Relaxed surfaces of CaSnB2O6 (R-3)

Miller indices refer to the conventional cell with roughly a = 4.9 Å, c = 16.1 Å. A slab's termination, or an adsorbate's site, needn't be the most stable one. Unless it was free, the lattice is the bulk crystal's, which may come from another functional.

A (01-12) slab (6 B, 3 Ca, 18 O and 3 Sn atoms), relaxed in RPBE:
30
Lattice="4.9522 0 0 0 6.242 0 0 0 28.5743" pbc="T T F"
O 3.773 5.611 8.926
B 0.156 5.569 9.268
O 1.002 0.452 9.414
O 0.806 4.367 9.624
Ca 0.06 2.323 10.511
Sn 2.432 5.449 10.453
O 3.075 3.574 11.267
O 3.973 0.291 11.5
O 1.3 5.99 12.204
B 2.492 3.075 12.443
B 4.872 5.904 12.363
O 1.105 2.994 12.53
O 3.279 2.531 13.449
O 4.345 5.3 13.505
Ca 2.476 0.349 14.287
Sn 0 3.47 14.287
O 0.607 1.64 15.07
O 1.673 4.408 15.125
O 3.848 3.945 16.044
B 2.46 3.864 16.131
B 0.081 1.035 16.211
O 3.652 0.949 16.371
O 0.98 0.406 17.075
O 1.877 3.365 17.307
Sn 2.52 1.49 18.121
Ca 4.892 4.616 18.063
O 4.146 2.572 18.95
O 3.95 0.245 19.16
B 4.796 1.371 19.306
O 1.179 1.328 19.649

A (01-12) slab with OH added as an adsorbate (12 B, 6 Ca, 1 H, 37 O and 6 Sn atoms, net moment 1 μB), relaxed in RPBE with the first 32 atoms held:
62
Lattice="4.9522 6.242 0 -4.9522 6.242 0 0 0 28.5743" pbc="T T F"
O -1.179 5.611 7.676
O 3.773 5.611 7.676
B 0.156 5.569 8.018
B 0.156 11.811 8.018
O -3.95 6.694 8.164
O 1.002 6.694 8.164
O 0.806 4.367 8.374
O 0.806 10.609 8.374
Sn -2.52 5.449 9.203
Sn 2.432 5.449 9.203
Ca 0.06 2.323 9.261
Ca 0.06 8.565 9.261
O -1.877 3.574 10.017
O -1.877 9.816 10.017
O -0.98 6.533 10.25
O 3.973 6.533 10.25
O -3.652 5.99 10.954
O 1.3 5.99 10.954
B -0.081 5.904 11.113
B -0.081 12.146 11.113
B -2.46 9.317 11.193
B 2.492 9.317 11.193
O 1.105 2.994 11.28
O 1.105 9.236 11.28
O -1.673 2.531 12.199
O -1.673 8.773 12.199
O -0.607 5.3 12.255
O -0.607 11.542 12.255
Sn 0 3.47 13.037
Ca -2.476 6.591 13.037
Ca 2.476 6.591 13.037
Sn 0 9.712 13.037
O 0.588 1.629 13.784
O -3.259 4.428 13.806
O 1.683 4.396 13.925
O 0.58 7.855 13.862
B -2.487 3.866 14.814
O -1.101 3.956 14.779
O -1.08 10.175 14.833
B 0.022 1.035 14.906
B 2.48 3.836 14.923
O 3.59 7.217 15.045
B 0.05 7.303 15.027
O -1.326 7.174 15.17
O -4.079 6.642 15.79
O 1.827 9.549 15.918
O 0.913 6.731 15.98
O 1.9 3.308 16.089
Sn 2.553 7.798 16.798
Ca -0.067 4.653 16.882
Sn -2.53 7.626 16.869
Ca 0.067 10.849 16.863
O -0.79 2.591 17.633
O -2.154 5.639 17.565
O -0.924 8.543 17.839
O 3.9 6.511 17.894
B -0.197 1.392 18.064
B 0.081 7.737 18.343
H -2.242 5.71 18.532
O -3.838 7.606 18.464
O 1.375 8.229 18.459
O -0.013 6.419 18.722

A (01-12) slab with OH added as an adsorbate (12 B, 6 Ca, 1 H, 37 O and 6 Sn atoms, net moment 1 μB), relaxed in RPBE with the first 32 atoms held:
62
Lattice="4.9522 6.242 0 -4.9522 6.242 0 0 0 28.5743" pbc="T T F"
O -1.179 5.611 7.676
O 3.773 5.611 7.676
B 0.156 5.569 8.018
B 0.156 11.811 8.018
O -3.95 6.694 8.164
O 1.002 6.694 8.164
O 0.806 4.367 8.374
O 0.806 10.609 8.374
Sn -2.52 5.449 9.203
Sn 2.432 5.449 9.203
Ca 0.06 2.323 9.261
Ca 0.06 8.565 9.261
O -1.877 3.574 10.017
O -1.877 9.816 10.017
O -0.98 6.533 10.25
O 3.973 6.533 10.25
O -3.652 5.99 10.954
O 1.3 5.99 10.954
B -0.081 5.904 11.113
B -0.081 12.146 11.113
B -2.46 9.317 11.193
B 2.492 9.317 11.193
O 1.105 2.994 11.28
O 1.105 9.236 11.28
O -1.673 2.531 12.199
O -1.673 8.773 12.199
O -0.607 5.3 12.255
O -0.607 11.542 12.255
Sn 0 3.47 13.037
Ca -2.476 6.591 13.037
Ca 2.476 6.591 13.037
Sn 0 9.712 13.037
O 0.609 1.64 13.844
O 0.598 7.883 13.823
O -3.272 4.421 13.854
O 1.674 4.412 13.868
O -1.103 3.95 14.792
O -1.103 10.197 14.785
B -2.489 3.883 14.863
B 2.46 3.875 14.88
B 0.089 1.029 14.986
B 0.069 7.289 14.973
O -1.311 7.206 15.137
O 3.655 7.183 15.139
O 0.976 6.674 15.837
O -3.982 6.633 15.853
O 1.866 9.627 16.031
O 1.884 3.389 16.059
Ca -0.062 4.603 16.842
Sn 2.53 7.779 16.846
Ca -0.047 10.818 16.788
Sn -2.457 7.751 16.904
O -0.778 8.809 17.695
O -0.894 2.618 17.758
O -0.995 6.489 17.926
O 3.981 6.479 17.873
B -0.142 7.604 18.056
B -0.217 1.48 18.431
O 1.204 7.561 18.401
O -3.745 7.725 18.437
O -0.706 1.238 19.847
H 3.302 7.726 19.909

A (01-12) slab (12 B, 6 Ca, 36 O and 6 Sn atoms), relaxed in RPBE with the first 32 atoms held:
60
Lattice="4.9522 6.242 0 -4.9522 6.242 0 0 0 28.5743" pbc="T T F"
O -1.179 5.611 7.676
O 3.773 5.611 7.676
B 0.156 5.569 8.018
B 0.156 11.811 8.018
O -3.95 6.694 8.164
O 1.002 6.694 8.164
O 0.806 4.367 8.374
O 0.806 10.609 8.374
Sn -2.52 5.449 9.203
Sn 2.432 5.449 9.203
Ca 0.06 2.323 9.261
Ca 0.06 8.565 9.261
O -1.877 3.574 10.017
O -1.877 9.816 10.017
O -0.98 6.533 10.25
O 3.973 6.533 10.25
O -3.652 5.99 10.954
O 1.3 5.99 10.954
B -0.081 5.904 11.113
B -0.081 12.146 11.113
B -2.46 9.317 11.193
B 2.492 9.317 11.193
O 1.105 2.994 11.28
O 1.105 9.236 11.28
O -1.673 2.531 12.199
O -1.673 8.773 12.199
O -0.607 5.3 12.255
O -0.607 11.542 12.255
Sn 0 3.47 13.037
Ca -2.476 6.591 13.037
Ca 2.476 6.591 13.037
Sn 0 9.712 13.037
O 0.604 1.639 13.819
O 0.605 7.881 13.82
O -3.28 4.409 13.874
O 1.672 4.41 13.874
O -1.107 3.946 14.793
O -1.107 10.187 14.794
B -2.494 3.866 14.881
B 2.458 3.867 14.881
B 0.077 1.036 14.961
B 0.077 7.278 14.961
O -1.304 7.193 15.121
O 3.648 7.193 15.122
O -3.976 6.652 15.826
O 0.975 6.651 15.827
O 1.873 3.369 16.056
O 1.873 9.61 16.057
Ca -0.065 4.621 16.812
Ca -0.06 10.863 16.813
Sn -2.439 7.74 16.871
Sn 2.513 7.736 16.873
O -0.816 2.58 17.701
O -0.809 8.82 17.698
O -1.012 6.493 17.909
O 3.947 6.494 17.91
B -0.163 1.379 18.056
B -0.164 7.616 18.055
O -3.781 7.584 18.398
O 1.17 7.569 18.399

A (10-14) slab (6 B, 3 Ca, 18 O and 3 Sn atoms), relaxed in RPBE:
30
Lattice="4.9522 0 0 0 7.9679 0 0 0 22.9553" pbc="T T F"
O 0.508 7.73 7.7
O 3.993 3.807 7.772
B 4.919 0.816 8.305
O 3.484 0.98 8.339
O 1.299 4.478 8.392
Ca 2.4 6.729 8.424
B 4.856 4.533 8.58
Sn 2.47 2.762 8.659
O 0.711 1.755 9.11
O 4.317 5.425 9.515
O 3.047 2.973 10.623
O 1.687 6.841 10.721
B 2.466 3.95 11.441
O 3.871 7.602 11.434
Ca 0 1.812 11.478
O 1.081 3.99 11.521
Sn 0 5.796 11.478
B 2.486 7.642 11.515
O 3.265 4.751 12.235
O 1.905 0.651 12.333
O 0.635 6.167 13.441
O 4.242 1.869 13.846
Sn 2.482 0.862 14.296
B 0.096 7.059 14.375
Ca 2.552 4.863 14.531
O 1.468 2.644 14.617
B 0.034 2.808 14.65
O 3.654 7.114 14.563
O 0.959 7.785 15.183
O 4.445 3.862 15.256

A (10-14) slab with OH added as an adsorbate (12 B, 6 Ca, 1 H, 37 O and 6 Sn atoms, net moment 0.8 μB), relaxed in RPBE with the first 34 atoms held:
62
Lattice="4.9522 7.9679 0 -4.9522 7.9679 0 0 0 22.9553" pbc="T T F"
O -4.445 7.73 6.45
O 0.508 7.73 6.45
O -0.959 3.807 6.522
O -0.959 11.775 6.522
B -0.034 0.816 7.055
O 1.299 4.478 7.142
B -0.034 8.784 7.055
O -1.468 8.948 7.089
O 3.484 8.948 7.089
O 1.299 12.446 7.142
Ca -2.552 6.729 7.174
Ca 2.4 6.729 7.174
B -0.096 4.533 7.33
B -0.096 12.501 7.33
Sn -2.482 10.73 7.409
Sn 2.47 10.73 7.409
O 0.711 1.755 7.86
O 0.711 9.723 7.86
O -0.635 5.425 8.265
O -0.635 13.393 8.265
O -1.905 10.941 9.373
O 3.047 10.941 9.373
O -3.265 6.841 9.471
O 1.687 6.841 9.471
Ca 0 1.812 10.228
Sn 0 5.796 10.228
O -1.081 7.602 10.184
O 3.871 7.602 10.184
Ca 0 9.78 10.228
B -2.486 11.918 10.191
B 2.466 11.918 10.191
Sn 0 13.764 10.228
O 1.081 3.99 10.271
O 1.081 11.958 10.271
B -2.465 7.639 10.264
B 2.477 7.642 10.326
O -1.688 4.76 10.969
O -1.688 12.712 10.989
O -3.063 8.608 11.08
O 1.911 8.569 11.192
O 0.58 6.133 12.191
O 0.664 14.08 12.197
O -0.718 1.958 12.523
O -0.793 9.836 12.572
Sn -2.528 8.783 13.048
B 0.04 7.053 13.103
B 0.056 14.962 13.102
Ca -2.393 4.857 13.217
Ca 2.427 4.941 13.24
O 3.627 7.02 13.232
O 1.364 10.696 13.248
B 0.059 2.812 13.335
O -1.368 7.086 13.268
Sn 2.511 8.859 13.29
O 1.476 2.619 13.382
B -0.029 10.749 13.352
O -0.428 3.922 13.914
O -4.078 7.774 13.921
O 0.863 7.782 13.903
O -0.673 11.718 14.039
O 3.048 9.285 15.199
H 3.861 8.786 15.398

A (10-14) slab with OH added as an adsorbate (12 B, 6 Ca, 1 H, 37 O and 6 Sn atoms, net moment 1 μB), relaxed in RPBE with the first 34 atoms held:
62
Lattice="4.9522 7.9679 0 -4.9522 7.9679 0 0 0 22.9553" pbc="T T F"
O -4.445 7.73 6.45
O 0.508 7.73 6.45
O -0.959 3.807 6.522
O -0.959 11.775 6.522
B -0.034 0.816 7.055
O 1.299 4.478 7.142
B -0.034 8.784 7.055
O -1.468 8.948 7.089
O 3.484 8.948 7.089
O 1.299 12.446 7.142
Ca -2.552 6.729 7.174
Ca 2.4 6.729 7.174
B -0.096 4.533 7.33
B -0.096 12.501 7.33
Sn -2.482 10.73 7.409
Sn 2.47 10.73 7.409
O 0.711 1.755 7.86
O 0.711 9.723 7.86
O -0.635 5.425 8.265
O -0.635 13.393 8.265
O -1.905 10.941 9.373
O 3.047 10.941 9.373
O -3.265 6.841 9.471
O 1.687 6.841 9.471
Ca 0 1.812 10.228
Sn 0 5.796 10.228
O -1.081 7.602 10.184
O 3.871 7.602 10.184
Ca 0 9.78 10.228
B -2.486 11.918 10.191
B 2.466 11.918 10.191
Sn 0 13.764 10.228
O 1.081 3.99 10.271
O 1.081 11.958 10.271
B -2.468 7.627 10.289
B 2.48 7.637 10.302
O -1.701 4.773 10.974
O -1.686 12.708 10.989
O -3.061 8.563 11.155
O 1.904 8.578 11.153
O 0.632 6.141 12.208
O 0.647 14.056 12.167
O -0.757 2.038 12.433
O -0.767 9.831 12.624
B 0.117 7.036 13.149
Sn -2.468 8.751 13.128
B 0.076 14.901 13.117
Ca 2.495 4.791 13.238
Ca -2.545 4.865 13.215
O 3.645 7.037 13.234
Sn 2.532 8.843 13.164
O -1.285 7.066 13.361
O 1.43 10.607 13.359
B 0.002 10.772 13.401
B -0.105 2.443 13.716
O 1.387 2.414 13.697
O -0.553 3.806 13.844
O -3.996 7.583 13.977
O 0.972 7.761 13.96
O -0.531 11.85 13.984
O -0.846 1.561 14.756
H -0.283 0.765 14.899

A (10-14) slab with OH added as an adsorbate (12 B, 6 Ca, 1 H, 37 O and 6 Sn atoms, net moment 1 μB), relaxed in RPBE with the first 34 atoms held:
62
Lattice="4.9522 7.9679 0 -4.9522 7.9679 0 0 0 22.9553" pbc="T T F"
O -4.445 7.73 6.45
O 0.508 7.73 6.45
O -0.959 3.807 6.522
O -0.959 11.775 6.522
B -0.034 0.816 7.055
O 1.299 4.478 7.142
B -0.034 8.784 7.055
O -1.468 8.948 7.089
O 3.484 8.948 7.089
O 1.299 12.446 7.142
Ca -2.552 6.729 7.174
Ca 2.4 6.729 7.174
B -0.096 4.533 7.33
B -0.096 12.501 7.33
Sn -2.482 10.73 7.409
Sn 2.47 10.73 7.409
O 0.711 1.755 7.86
O 0.711 9.723 7.86
O -0.635 5.425 8.265
O -0.635 13.393 8.265
O -1.905 10.941 9.373
O 3.047 10.941 9.373
O -3.265 6.841 9.471
O 1.687 6.841 9.471
Ca 0 1.812 10.228
Sn 0 5.796 10.228
O -1.081 7.602 10.184
O 3.871 7.602 10.184
Ca 0 9.78 10.228
B -2.486 11.918 10.191
B 2.466 11.918 10.191
Sn 0 13.764 10.228
O 1.081 3.99 10.271
O 1.081 11.958 10.271
B -2.467 7.645 10.251
B 2.49 7.637 10.268
O -1.681 4.747 10.98
O -3.044 8.645 11.042
O -1.691 12.711 10.996
O 1.902 8.597 11.107
O 0.608 6.168 12.204
O 0.65 14.139 12.166
O -0.758 1.879 12.61
O -0.731 9.772 12.572
Sn -2.535 8.804 13.009
B 0.055 7.062 13.133
Sn 2.512 8.742 13.066
Ca 2.434 4.878 13.243
O 1.446 2.651 13.291
Ca -2.416 4.857 13.281
O -1.339 7.11 13.312
B 0.017 2.809 13.395
O 3.603 7.011 13.427
B 0.021 10.627 13.419
O 1.423 10.561 13.41
B 0.118 14.752 13.375
O 0.912 7.79 13.945
O -4.08 7.917 13.947
O -0.491 3.864 14.027
O -0.71 11.559 14.1
O 0.526 13.653 14.47
H 0.287 13.937 15.369
